Relaxed surfaces of SbSi7Ti8Pt8 (F-43m)

Miller indices refer to the conventional cell with roughly a = 11.8 Å. A slab's termination, or an adsorbate's site, needn't be the most stable one. Unless it was free, the lattice is the bulk crystal's, which may come from another functional.

A (111) slab (16 Pt, 2 Sb, 14 Si and 16 Ti atoms), relaxed in PBEsol with the first 24 atoms held:
48
Lattice="8.3213 0 0 -4.1606 7.2064 0 0 0 26.5938" pbc="T T F"
Ti 0 2.438 10.722
Ti 4.161 2.402 10.747
Ti -2.049 5.988 10.722
Ti 2.049 5.988 10.722
Pt 2.146 1.239 11.57
Pt 6.175 1.239 11.57
Pt 4.161 4.728 11.57
Pt 0 4.804 11.593
Sb 0 0 12.446
Si -2.076 3.606 12.449
Si 2.076 3.606 12.449
Si 0 7.201 12.449
Ti 0 4.804 14.144
Ti 2.111 1.219 14.169
Ti 6.21 1.219 14.169
Ti 4.161 4.769 14.169
Pt 4.161 0.003 14.995
Pt 2.083 3.602 14.995
Pt 6.238 3.602 14.995
Pt 0 0 15.074
Si 0 2.407 15.839
Si 4.161 2.402 15.843
Si -2.076 6.003 15.839
Si 2.076 6.003 15.839
Ti 0 0 7.502
Ti 4.161 0.003 7.496
Ti 2.083 3.601 7.496
Ti 6.238 3.601 7.496
Pt 0 2.405 8.219
Pt 4.161 2.402 8.211
Pt -2.078 6.004 8.219
Pt 2.078 6.004 8.219
Si 2.083 1.203 9.013
Si 6.238 1.203 9.013
Si 0 4.804 9.003
Si 4.161 4.801 9.013
Ti 0 0 17.575
Ti -2.04 3.626 17.565
Ti 2.04 3.626 17.565
Ti 0 7.16 17.565
Pt 0 2.351 18.308
Pt 4.161 2.402 18.278
Pt -2.124 6.031 18.308
Pt 2.124 6.031 18.308
Si 2.1 1.213 18.82
Si 6.221 1.213 18.82
Si 4.161 4.781 18.82
Sb 0 4.804 19.527

A (110) slab (24 Pt, 3 Sb, 21 Si and 24 Ti atoms), relaxed in PBEsol:
72
Lattice="8.3213 0 0 0 11.768 0 0 0 27.1911" pbc="T T F"
Ti 2.076 5.907 7.447
Ti 6.246 5.907 7.447
Pt 0 4.497 7.63
Pt 4.161 4.52 7.585
Si 2.082 3.259 7.721
Si 6.239 3.259 7.721
Sb 0 11.586 9.141
Ti 4.161 2.861 9.434
Pt 2.135 1.47 9.477
Pt 6.187 1.47 9.477
Ti 0 2.826 9.469
Si 0 5.97 9.495
Si 4.161 5.978 9.484
Pt 2.087 7.379 9.483
Pt 6.235 7.379 9.483
Ti 0 8.803 9.489
Ti 4.161 8.86 9.477
Si 4.161 0.035 9.578
Si 2.076 2.898 11.524
Si 6.245 2.898 11.524
Pt 4.161 4.324 11.461
Pt 0 4.362 11.536
Ti 2.045 5.836 11.483
Ti 6.276 5.836 11.483
Si 2.081 8.812 11.52
Si 6.24 8.812 11.52
Ti 2.067 11.716 11.519
Ti 6.254 11.716 11.519
Pt 0 10.232 11.567
Pt 4.161 10.252 11.562
Pt 2.079 1.429 13.596
Pt 6.242 1.429 13.596
Ti 4.161 2.842 13.596
Ti 0 2.877 13.596
Si 0 5.842 13.596
Sb 4.161 5.849 13.596
Pt 2.008 7.364 13.596
Pt 6.313 7.364 13.596
Ti 0 8.803 13.596
Ti 4.161 8.822 13.596
Si 0 11.738 13.596
Si 4.161 11.746 13.596
Pt 0 10.232 15.624
Pt 4.161 10.252 15.629
Si 2.076 2.898 15.667
Si 6.245 2.898 15.667
Pt 4.161 4.324 15.73
Pt 0 4.362 15.655
Ti 2.045 5.836 15.708
Ti 6.276 5.836 15.708
Si 2.081 8.812 15.671
Si 6.24 8.812 15.671
Ti 2.067 11.716 15.672
Ti 6.254 11.716 15.672
Si 4.161 0.035 17.614
Pt 2.135 1.47 17.714
Pt 6.187 1.47 17.714
Ti 0 2.826 17.723
Si 0 5.97 17.696
Si 4.161 5.978 17.707
Pt 2.087 7.379 17.708
Pt 6.235 7.379 17.708
Ti 0 8.803 17.702
Ti 4.161 8.86 17.714
Ti 4.161 2.861 17.757
Sb 0 11.586 18.05
Si 2.082 3.259 19.47
Si 6.239 3.259 19.47
Pt 0 4.497 19.561
Pt 4.161 4.52 19.606
Ti 2.076 5.907 19.744
Ti 6.246 5.907 19.744

A (100) slab (16 Pt, 2 Sb, 14 Si and 16 Ti atoms), relaxed in PBEsol with the first 20 atoms held:
48
Lattice="8.3213 0 0 0 8.3213 0 0 0 26.468" pbc="T T F"
Sb 0 0 11.765
Si 4.161 0 11.771
Ti 2.111 2.111 11.765
Ti 6.21 2.111 11.765
Si 0 4.161 11.758
Si 4.161 4.161 11.765
Ti 2.111 6.21 11.765
Ti 6.21 6.21 11.765
Pt 4.161 2.083 13.234
Pt 4.161 6.238 13.234
Pt 0 2.146 13.282
Pt 0 6.175 13.282
Ti 4.161 0 14.707
Si 2.085 2.076 14.707
Si 6.236 2.076 14.707
Ti 0 4.161 14.707
Ti 4.161 4.161 14.663
Si 2.085 6.246 14.707
Si 6.236 6.246 14.707
Ti 0 0 14.75
Pt 4.161 2.122 7.61
Pt 4.161 6.196 7.613
Pt 0 6.264 7.717
Ti 0 0.335 8.743
Ti 4.161 0.012 8.827
Si 2.031 2.088 8.81
Si 6.291 2.088 8.81
Ti 0 3.881 8.828
Si 2.064 6.235 8.826
Si 6.258 6.235 8.826
Ti 4.161 4.148 8.917
Pt 2.063 4.162 10.337
Pt 6.259 4.162 10.337
Pt 2.153 8.32 10.268
Pt 6.169 8.32 10.268
Pt 2.066 4.166 16.1
Pt 6.255 4.166 16.1
Pt 2.068 8.313 16.134
Pt 6.253 8.313 16.134
Si 4.161 0.13 17.532
Ti 2.344 2.078 17.613
Ti 5.977 2.078 17.613
Si 0 4.176 17.589
Ti 1.634 6.24 17.586
Ti 6.688 6.24 17.586
Si 0 8.32 17.607
Sb 4.161 4.381 17.913
Pt 0 2.092 18.679

A (511) slab (40 Pt, 5 Sb, 35 Si and 40 Ti atoms), relaxed in PBEsol with the first 48 atoms held:
120
Lattice="8.3213 0 0 -4.1606 21.6193 0 0 0 25.4996" pbc="T T F"
Ti 2.111 2.031 10.798
Ti 6.21 2.031 10.798
Ti 0 12.811 10.789
Ti 4.161 12.8 10.831
Pt 2.146 8.42 11.027
Pt 6.175 8.42 11.027
Pt 4.161 19.141 11.099
Pt 0 19.215 11.07
Si 0 4.005 11.349
Si 4.161 4.004 11.355
Si -2.076 14.809 11.354
Si 2.076 14.809 11.354
Ti 2.111 5.976 11.913
Ti 6.21 5.976 11.913
Ti 0 16.827 11.88
Ti 4.161 16.815 11.922
Pt 4.161 1.604 12.204
Pt -2.083 12.411 12.206
Pt 2.083 12.411 12.206
Pt 0 1.652 12.267
Sb 0 8.007 12.488
Si 4.161 8.005 12.494
Si -2.076 18.821 12.489
Si 2.076 18.821 12.489
Ti 2.111 10.039 13.062
Ti 6.21 10.039 13.062
Ti 0 20.819 13.054
Ti 4.161 20.807 13.096
Pt 4.161 5.603 13.335
Pt -2.146 16.427 13.292
Pt 2.146 16.427 13.292
Pt 0 5.529 13.364
Si 2.085 1.197 13.619
Si 6.236 1.197 13.619
Si 0 12.012 13.614
Si 4.161 12.011 13.62
Ti 4.161 3.215 14.144
Ti 0 3.203 14.186
Ti -2.111 13.983 14.178
Ti 2.111 13.983 14.178
Pt 4.161 9.611 14.468
Pt 0 9.659 14.532
Pt -2.083 20.418 14.471
Pt 2.083 20.418 14.471
Si 2.085 5.209 14.754
Si 6.236 5.209 14.754
Sb 0 16.014 14.752
Si 4.161 16.012 14.759
Ti 4.161 1.349 7.613
Sb 4.161 13.781 7.64
Ti 0 1.438 7.697
Ti -2.011 12.044 7.761
Ti 2.011 12.044 7.761
Pt 0 6.963 7.892
Pt 4.161 6.989 7.877
Pt -2.083 17.821 7.894
Pt 2.083 17.821 7.894
Si 2.097 2.887 8.027
Si 6.224 2.887 8.027
Si 0 13.649 8.076
Ti 0 4.491 8.534
Ti 4.161 4.54 8.508
Ti -2.034 15.395 8.548
Ti 2.034 15.395 8.548
Pt 2.194 0.441 8.775
Pt 6.127 0.441 8.775
Pt 0 11.14 8.889
Pt 4.161 11.208 8.862
Si 2.086 6.734 9.043
Si 6.235 6.734 9.043
Si 0 17.563 9.042
Si 4.161 17.554 9.054
Ti 0 8.77 9.566
Ti 4.161 8.808 9.584
Ti -2.033 19.596 9.605
Ti 2.033 19.596 9.605
Pt 2.093 4.422 10.022
Pt 6.228 4.422 10.022
Pt 0 15.243 10.034
Pt 4.161 15.227 10.023
Si 2.089 10.784 10.224
Si 6.233 10.784 10.224
Si 0 21.593 10.205
Sb 4.161 21.599 10.168
Ti 4.161 7.25 15.315
Ti 0 7.24 15.362
Ti -2.107 18.069 15.359
Ti 2.107 18.069 15.359
Pt 2.051 2.829 15.532
Pt 6.27 2.829 15.532
Pt 4.161 13.633 15.54
Pt 0 13.525 15.57
Si 0 19.891 15.944
Si 2.098 9.148 15.965
Si 6.223 9.148 15.965
Si 4.161 19.909 15.954
Ti 2.09 0.427 16.381
Ti 6.232 0.427 16.381
Ti 0 11.218 16.442
Ti 4.161 11.254 16.377
Pt 2.093 6.729 16.663
Pt 6.228 6.729 16.663
Pt 4.161 17.464 16.676
Pt 0 17.564 16.799
Si 0 2.443 17.031
Si -2.077 13.342 17.007
Si 2.077 13.342 17.007
Sb 4.161 2.67 17.37
Pt 0 0.07 17.596
Ti 1.757 4.339 17.631
Ti 6.564 4.339 17.631
Pt 2.118 10.966 17.643
Pt 6.203 10.966 17.643
Pt 0 21.575 17.617
Si 4.161 5.859 17.707
Ti 4.161 15.053 17.692
Si -2.067 16.63 17.741
Si 2.067 16.63 17.741
Si 0 6.119 17.783
Ti 0 15.004 17.757

A (331) slab (32 Pt, 4 Sb, 28 Si and 32 Ti atoms), relaxed in PBEsol with the first 40 atoms held:
96
Lattice="8.3213 0 0 4.1606 18.1358 0 0 0 24.8387" pbc="T T F"
Pt 2.014 8.159 10.387
Pt 6.307 8.159 10.387
Pt 8.321 17.184 10.399
Pt 4.161 17.151 10.472
Sb 4.161 6.682 10.735
Si 8.321 6.675 10.736
Si 6.246 15.748 10.73
Si 10.397 15.748 10.73
Ti 4.161 3.776 11.42
Ti 8.321 3.818 11.41
Ti 6.21 12.879 11.38
Ti 10.432 12.879 11.38
Pt 2.083 2.385 11.748
Pt 6.238 2.385 11.748
Pt 8.321 11.394 11.694
Pt 4.161 11.455 11.744
Si 4.161 0.955 12.085
Si 8.321 0.961 12.083
Si 6.236 10.023 12.089
Si 10.406 10.023 12.089
Ti 8.321 16.269 12.75
Ti 2.049 7.166 12.79
Ti 6.272 7.166 12.79
Ti 4.161 16.227 12.76
Pt 8.321 5.729 13.099
Pt 6.175 14.84 13.086
Pt 10.467 14.84 13.086
Pt 4.161 5.697 13.172
Si 2.076 4.294 13.43
Si 6.246 4.294 13.43
Si 4.161 13.357 13.436
Sb 8.321 13.363 13.435
Ti 2.111 1.425 14.079
Ti 6.21 1.425 14.079
Ti 4.161 10.5 14.109
Ti 8.321 10.457 14.119
Pt 4.161 0.001 14.444
Pt 6.243 9.066 14.447
Pt 10.399 9.066 14.447
Pt 4.161 18.075 14.393
Ti 4.161 2.826 7.459
Ti 8.321 2.853 7.526
Ti 6.241 11.912 7.473
Ti 10.402 11.912 7.473
Pt 8.321 10.579 7.835
Sb 4.161 17.953 7.766
Pt 2.107 1.527 7.875
Pt 6.214 1.527 7.875
Pt 4.161 10.574 7.867
Si 4.161 0.143 8.123
Si 6.244 9.216 8.088
Si 10.399 9.216 8.088
Ti 2.035 6.292 8.644
Ti 6.287 6.292 8.644
Ti 8.321 15.324 8.717
Ti 4.161 15.284 8.761
Pt 4.161 4.755 8.965
Pt 8.321 4.835 9.05
Pt 6.246 13.866 9.063
Pt 10.396 13.866 9.063
Si 8.321 12.487 9.349
Si 2.08 3.435 9.369
Si 6.241 3.435 9.369
Si 4.161 12.487 9.352
Ti 2.062 0.456 10.101
Ti 6.259 0.456 10.101
Ti 8.321 9.542 10.06
Ti 4.161 9.573 10.086
Si 4.161 7.691 14.739
Si 8.321 7.681 14.737
Si 6.238 16.746 14.737
Si 10.404 16.746 14.737
Ti 8.321 4.731 15.483
Ti 4.161 4.77 15.507
Ti 6.223 13.762 15.533
Ti 10.42 13.762 15.533
Pt 2.136 3.397 15.737
Pt 6.185 3.397 15.737
Pt 4.161 12.393 15.771
Pt 8.321 12.355 15.897
Si 4.161 1.995 15.972
Si 6.236 11.008 16.058
Si 10.406 11.008 16.058
Sb 8.321 1.862 16.405
Ti 2.079 8.278 16.802
Ti 6.243 8.278 16.802
Ti 4.161 17.226 16.776
Ti 8.321 17.266 16.785
Pt 4.161 6.806 16.947
Pt 8.321 6.78 16.921
Pt 6.244 15.797 16.929
Pt 10.399 15.797 16.929
Si 2.081 5.556 17.084
Si 6.24 5.556 17.084
Si 4.161 14.545 17.102
Si 8.321 14.56 17.127

A (100) slab (16 Pt, 2 Sb, 14 Si and 16 Ti atoms), relaxed in PBEsol with the first 24 atoms held:
48
Lattice="8.3213 0 0 0 8.3213 0 0 0 25.0054" pbc="T T F"
Ti 0 0 10.342
Ti 4.161 0 10.299
Si 2.085 2.076 10.299
Si 6.236 2.076 10.299
Ti 0 4.161 10.299
Ti 4.161 4.161 10.255
Si 2.085 6.246 10.299
Si 6.236 6.246 10.299
Pt 2.014 4.161 11.723
Pt 6.307 4.161 11.723
Pt 2.078 0 11.771
Pt 6.243 0 11.771
Si 0 0 13.241
Si 4.161 0 13.234
Ti 2.049 2.049 13.241
Ti 6.272 2.049 13.241
Si 0 4.161 13.247
Sb 4.161 4.161 13.241
Ti 2.049 6.272 13.241
Ti 6.272 6.272 13.241
Pt 0 2.078 14.71
Pt 0 6.243 14.71
Pt 4.161 2.014 14.758
Pt 4.161 6.307 14.758
Sb 0 0 7.098
Si 4.161 0 7.433
Ti 2.076 2.456 7.425
Ti 6.245 2.456 7.425
Si 0 4.161 7.419
Si 4.161 4.161 7.399
Ti 2.076 5.866 7.425
Ti 6.245 5.866 7.425
Pt 0 2.097 8.917
Pt 4.161 2.072 8.866
Pt 0 6.224 8.917
Pt 4.161 6.249 8.866
Ti 0 0 16.13
Ti 0 4.161 16.128
Ti 4.161 0 16.192
Si 2.072 2.077 16.245
Si 6.249 2.077 16.245
Ti 4.161 4.161 16.196
Si 2.072 6.244 16.245
Si 6.249 6.244 16.245
Pt 2.048 0 17.45
Pt 6.274 0 17.45
Pt 2.07 4.161 17.439
Pt 6.251 4.161 17.439

A (311) slab (24 Pt, 3 Sb, 21 Si and 24 Ti atoms), relaxed in PBEsol with the first 28 atoms held:
72
Lattice="8.3213 0 0 -4.1606 13.7992 0 0 0 25.303" pbc="T T F"
Pt 2.146 0.647 10.857
Pt 6.175 0.647 10.857
Pt 0 7.53 10.898
Pt 4.161 7.567 10.969
Ti 0 5.018 11.342
Ti -2.049 11.89 11.329
Ti 2.049 11.89 11.329
Ti 4.161 4.999 11.382
Sb 0 0 12.229
Si -2.076 6.895 12.227
Si 2.076 6.895 12.227
Si 0 13.796 12.235
Pt 2.083 4.39 12.674
Pt 6.238 4.39 12.674
Pt 4.161 11.211 12.687
Pt 0 11.289 12.67
Ti 2.111 1.91 13.13
Ti 6.21 1.91 13.13
Ti 0 8.8 13.077
Ti 4.161 8.781 13.116
Si 0 3.766 13.997
Si 4.161 3.763 14.003
Si -2.076 10.667 14.005
Si 2.076 10.667 14.005
Pt 4.161 1.258 14.446
Pt -2.146 8.174 14.405
Pt 2.146 8.174 14.405
Pt 0 1.294 14.517
Pt 0 13.596 7.561
Pt 4.161 13.585 7.565
Ti 0 11.205 7.982
Ti 4.161 11.193 7.999
Ti 2.011 4.744 8.175
Ti 6.31 4.744 8.175
Sb 4.161 6.492 8.403
Si -2.076 13.105 8.652
Si 2.076 13.105 8.652
Si 0 6.291 8.755
Pt 0 3.707 9.186
Pt 4.161 3.77 9.172
Pt -2.07 10.57 9.188
Pt 2.07 10.57 9.188
Ti 0 1.271 9.524
Ti 4.161 1.304 9.537
Ti -2.049 8.026 9.506
Ti 2.049 8.026 9.506
Si 2.088 3.125 10.455
Si 6.233 3.125 10.455
Si 0 9.978 10.462
Si 4.161 9.983 10.459
Ti 2.078 5.665 14.892
Ti 6.243 5.665 14.892
Ti 0 12.576 14.894
Ti 4.161 12.552 14.936
Si 2.094 0.49 15.778
Si 6.228 0.49 15.778
Si 4.161 7.458 15.809
Pt 4.161 4.961 16.147
Sb 0 7.628 16.111
Pt -2.068 11.803 16.139
Pt 2.068 11.803 16.139
Pt 0 4.888 16.18
Ti 0 2.462 16.714
Ti 4.161 2.489 16.656
Ti -2.417 9.297 16.699
Ti 2.417 9.297 16.699
Si 0 10.826 17.021
Si 4.161 11.045 17.144
Si 2.097 4.226 17.279
Si 6.224 4.226 17.279
Pt 2.114 1.856 17.755
Pt 6.208 1.856 17.755

A (210) slab (32 Pt, 4 Sb, 28 Si and 32 Ti atoms), relaxed in PBEsol with the first 44 atoms held:
96
Lattice="11.768 0 0 -5.884 13.1571 0 0 0 25.2225" pbc="T T F"
Sb 0 0 10.638
Ti 2.986 0 10.638
Si 5.884 0 10.638
Ti 8.782 0 10.638
Si -2.942 6.584 10.641
Si 2.942 6.573 10.636
Ti 5.884 6.598 10.599
Ti 0 6.559 10.678
Pt 7.402 4.584 11.234
Pt 1.469 4.606 11.299
Pt 4.366 11.121 11.317
Pt -1.469 11.186 11.296
Si 2.942 2.634 11.948
Ti 5.884 2.592 11.935
Si 8.826 2.628 11.96
Ti 0 2.67 11.974
Ti -2.942 9.21 11.954
Si -0.007 9.21 11.954
Ti 2.942 9.21 11.954
Si 5.891 9.21 11.954
Pt 7.353 0.657 12.61
Pt -1.469 7.234 12.613
Pt 4.366 7.299 12.591
Pt 1.518 0.679 12.675
Ti 0 11.861 13.231
Si 0 5.263 13.27
Ti 2.898 5.263 13.27
Sb 5.884 5.263 13.27
Ti 8.87 5.263 13.27
Si -2.942 11.836 13.267
Si 2.942 11.847 13.273
Ti 5.884 11.822 13.309
Pt 4.366 3.227 13.949
Pt -1.469 3.292 13.927
Pt 1.518 9.847 13.865
Pt 7.353 9.869 13.93
Si -0.007 1.316 14.586
Ti 2.942 1.316 14.586
Si 5.891 1.316 14.586
Ti 8.826 1.316 14.586
Si -2.942 7.897 14.58
Ti 0 7.855 14.566
Si 2.942 7.891 14.591
Ti 5.884 7.933 14.605
Pt 7.188 3.242 7.617
Pt 4.372 9.806 7.641
Sb 0.074 7.921 7.725
Ti 5.698 1.29 8.038
Si 3.014 1.336 8.064
Ti 2.886 7.887 8.079
Si 5.789 7.877 8.1
Si 8.531 1.355 8.188
Ti -2.737 8.16 8.186
Ti 0.516 1.721 8.272
Pt -4.272 12.474 8.696
Pt 4.331 5.93 8.791
Pt -1.508 5.966 8.804
Pt 1.351 12.508 8.8
Ti 2.796 3.833 9.256
Si -0.008 4.022 9.321
Ti 8.842 3.978 9.3
Ti -0.129 10.432 9.258
Si -2.908 10.52 9.308
Ti 5.963 10.474 9.338
Si 2.824 10.592 9.318
Si 5.751 4.012 9.352
Pt 10.241 2.046 9.927
Pt 7.378 8.525 10.013
Pt 4.426 1.99 10.066
Pt 1.484 8.562 10.058
Pt 7.438 5.949 15.244
Pt -1.456 12.534 15.246
Pt 4.432 12.498 15.161
Pt 1.483 5.917 15.251
Ti 0.027 3.936 15.864
Si 2.926 3.861 15.917
Si 8.715 3.9 15.851
Ti -2.939 10.517 15.873
Si 5.779 10.481 15.891
Ti 2.911 10.606 15.936
Ti 5.722 4.047 16.044
Sb 0.078 10.411 16.156
Pt 1.407 1.921 16.442
Pt 7.288 2.026 16.43
Pt 4.373 8.53 16.431
Pt -1.608 8.382 16.485
Ti 3.337 6.225 16.958
Ti 0.35 13.015 17.043
Si 8.815 0.025 17.084
Si -0.231 6.454 17.073
Si 5.883 6.556 17.114
Si -3.149 13.114 17.07
Ti 11.603 0.034 17.176
Ti 8.661 6.544 17.252
Pt -1.582 4.555 17.606
Pt -4.52 11.236 17.604

A (511) slab (40 Pt, 5 Sb, 35 Si and 40 Ti atoms), relaxed in PBEsol with the first 44 atoms held:
120
Lattice="8.3213 0 0 -4.1606 21.6193 0 0 0 26.0574" pbc="T T F"
Pt 2.146 8.42 11.027
Pt 6.175 8.42 11.027
Pt 4.161 19.141 11.099
Pt 0 19.215 11.07
Si 0 4.005 11.349
Si 4.161 4.004 11.355
Si -2.076 14.809 11.354
Si 2.076 14.809 11.354
Ti 2.111 5.976 11.913
Ti 6.21 5.976 11.913
Ti 0 16.827 11.88
Ti 4.161 16.815 11.922
Pt 4.161 1.604 12.204
Pt -2.083 12.411 12.206
Pt 2.083 12.411 12.206
Pt 0 1.652 12.267
Sb 0 8.007 12.488
Si 4.161 8.005 12.494
Si -2.076 18.821 12.489
Si 2.076 18.821 12.489
Ti 2.111 10.039 13.062
Ti 6.21 10.039 13.062
Ti 0 20.819 13.054
Ti 4.161 20.807 13.096
Pt 4.161 5.603 13.335
Pt -2.146 16.427 13.292
Pt 2.146 16.427 13.292
Pt 0 5.529 13.364
Si 2.085 1.197 13.619
Si 6.236 1.197 13.619
Si 0 12.012 13.614
Si 4.161 12.011 13.62
Ti 4.161 3.215 14.144
Ti 0 3.203 14.186
Ti -2.111 13.983 14.178
Ti 2.111 13.983 14.178
Pt 4.161 9.611 14.468
Pt 0 9.659 14.532
Pt -2.083 20.418 14.471
Pt 2.083 20.418 14.471
Si 2.085 5.209 14.754
Si 6.236 5.209 14.754
Sb 0 16.014 14.752
Si 4.161 16.012 14.759
Ti 4.161 1.335 7.619
Ti 0 1.428 7.702
Sb 4.161 13.642 7.791
Pt 0 6.972 7.933
Pt 4.161 6.966 7.904
Pt -2.096 17.856 7.89
Pt 2.096 17.856 7.89
Si 2.097 2.869 8.043
Si 6.225 2.869 8.043
Si 0 13.606 8.14
Ti 0 4.465 8.526
Ti 4.161 4.501 8.509
Ti -2.029 15.413 8.514
Ti 2.029 15.413 8.514
Pt 2.194 0.43 8.779
Pt 6.128 0.43 8.779
Pt 4.161 11.179 8.965
Pt 0 11.271 8.972
Si 0 17.549 9.045
Si 2.084 6.721 9.059
Si 6.237 6.721 9.059
Si 4.161 17.529 9.076
Ti 0 8.779 9.599
Ti 4.161 8.75 9.627
Ti -2.03 19.589 9.616
Ti 2.03 19.589 9.616
Pt 2.089 4.404 10.031
Pt 6.232 4.404 10.031
Pt 0 15.249 10.048
Pt 4.161 15.227 10.032
Si -2.073 10.795 10.155
Si 2.073 10.795 10.155
Si 0 21.59 10.206
Sb 4.161 21.59 10.166
Ti 2.099 2.008 10.822
Ti 6.222 2.008 10.822
Ti 0 12.823 10.806
Ti 4.161 12.785 10.762
Ti 4.161 7.21 15.286
Ti 0 7.16 15.357
Ti -2.101 18.076 15.351
Ti 2.101 18.076 15.351
Pt 2.069 2.836 15.528
Pt 6.252 2.836 15.528
Pt 0 13.528 15.586
Pt 4.161 13.627 15.557
Si 2.091 9.229 15.858
Si 6.23 9.229 15.858
Si 4.161 19.91 15.942
Si 0 19.926 15.989
Ti 2.109 0.445 16.373
Ti 6.213 0.445 16.373
Ti 4.161 11.262 16.441
Ti 0 11.228 16.474
Pt 2.111 6.859 16.693
Pt 6.21 6.859 16.693
Pt 4.161 17.468 16.675
Pt 0 17.575 16.801
Si 0 2.398 16.985
Si -2.082 13.236 17.023
Si 2.082 13.236 17.023
Sb 4.161 2.803 17.432
Ti 1.483 4.47 17.42
Ti 6.838 4.47 17.42
Pt 0 0.065 17.576
Pt 4.161 0.091 17.613
Pt 2.079 10.788 17.693
Pt 6.242 10.788 17.693
Ti 0 14.988 17.738
Ti 4.161 15.053 17.678
Si -2.066 16.662 17.729
Si 2.066 16.662 17.729
Si 4.161 7.313 18.147
Si 0 6.543 18.151
Ti 1.861 8.438 18.591
Ti 6.46 8.438 18.591

A (311) slab (24 Pt, 3 Sb, 21 Si and 24 Ti atoms), relaxed in PBEsol with the first 32 atoms held:
72
Lattice="8.3213 0 0 -4.1606 13.7992 0 0 0 27.0749" pbc="T T F"
Ti 0 1.273 11.301
Ti 4.161 1.254 11.34
Ti -2.049 8.182 11.353
Ti 2.049 8.182 11.353
Si 2.076 3.14 12.229
Si 6.246 3.14 12.229
Si 0 10.036 12.227
Si 4.161 10.039 12.221
Pt 2.146 0.647 12.629
Pt 6.175 0.647 12.629
Pt 0 7.53 12.67
Pt 4.161 7.567 12.741
Ti 0 5.018 13.114
Ti -2.049 11.89 13.101
Ti 2.049 11.89 13.101
Ti 4.161 4.999 13.154
Sb 0 0 14.001
Si -2.076 6.895 13.999
Si 2.076 6.895 13.999
Si 0 13.796 14.007
Pt 2.083 4.39 14.446
Pt 6.238 4.39 14.446
Pt 0 11.289 14.442
Pt 4.161 11.211 14.459
Ti 0 8.8 14.849
Ti 2.111 1.91 14.901
Ti 6.21 1.91 14.901
Ti 4.161 8.781 14.888
Si 0 3.766 15.769
Si 4.161 3.763 15.775
Si -2.076 10.667 15.777
Si 2.076 10.667 15.777
Pt 2.083 3.129 7.724
Pt 6.238 3.129 7.724
Ti 2.086 0.707 8.024
Ti 6.235 0.707 8.024
Si 0 2.577 8.717
Si 4.161 2.588 8.736
Pt 0 13.776 9.17
Pt 4.161 13.781 9.168
Ti 2.024 4.637 9.724
Ti 6.297 4.637 9.724
Ti 0 11.327 9.684
Ti 4.161 11.33 9.703
Sb 4.161 6.451 10.233
Si -2.078 13.132 10.443
Si 2.078 13.132 10.443
Si 0 6.276 10.506
Pt -2.071 10.656 10.919
Pt 2.071 10.656 10.919
Pt 0 3.735 10.961
Pt 4.161 3.743 10.961
Pt 4.161 1.203 16.137
Pt -2.115 8.137 16.135
Pt 2.115 8.137 16.135
Pt 0 1.278 16.249
Ti 2.033 5.646 16.692
Ti 6.289 5.646 16.692
Ti 4.161 12.447 16.742
Ti 0 12.477 16.671
Si 4.161 7.271 17.191
Si 2.077 0.394 17.415
Si 6.244 0.394 17.415
Sb 0 7.595 17.786
Pt 4.161 4.917 17.902
Pt 0 4.823 17.987
Ti 4.161 2.427 18.371
Ti 0 2.378 18.478
Si 2.103 4.105 19.009
Si 6.218 4.105 19.009
Pt 2.128 1.694 19.427
Pt 6.193 1.694 19.427
